Relaxed point defects in Mg3Sb2Pd13 (I4/mmm)

Each is one defect in a periodic cell, named by the atoms that it adds and removes. Nearby atoms may have rearranged, and its site needn't be the most stable one. Unless it was free, the lattice is the bulk crystal's, which may come from another functional.

One interstitial H atom (HMg6Pd26Sb4), relaxed in r2SCAN with the lattice free:
37
Lattice="-4.0052 4.0052 0 -10.0125 10.0135 -18.5594 -14.0201 6.0059 -18.5592" pbc="T T T"
Sb -26.005 18.046 -33.434
Pd -21.993 16.042 -31.71
Pd -24.004 18.053 -31.71
Mg -24.008 16.038 -29.868
Pd -22.004 14.037 -29.751
Pd -20 14.048 -27.829
Pd -21.993 16.04 -27.829
H -19.872 12.164 -27.695
Pd -20.008 12.027 -25.854
Pd -15.992 12.038 -25.911
Mg -17.999 10.032 -25.846
Mg -17.998 14.038 -25.846
Pd -15.996 10.037 -23.931
Pd -17.993 12.034 -23.931
Sb -15.994 8.031 -22.214
Sb -15.997 12.034 -22.205
Pd -15.995 10.031 -20.488
Pd -17.999 12.035 -20.488
Pd -13.99 12.036 -20.492
Pd -15.994 14.04 -20.492
Mg -13.994 6.026 -18.544
Pd -15.997 8.028 -18.541
Pd -11.988 8.032 -18.543
Mg -13.991 10.035 -18.544
Pd -11.989 6.028 -16.598
Pd -13.992 8.031 -16.598
Pd -9.986 8.032 -16.593
Pd -11.988 10.034 -16.593
Sb -11.992 8.028 -14.875
Pd -9.985 8.026 -13.159
Pd -11.994 10.035 -13.159
Mg -9.98 6.035 -11.231
Pd -11.983 8.036 -11.192
Pd -5.981 4.023 -9.265
Pd -7.987 6.029 -9.265
Pd -3.984 2.022 -5.365
Pd -5.983 4.02 -5.365
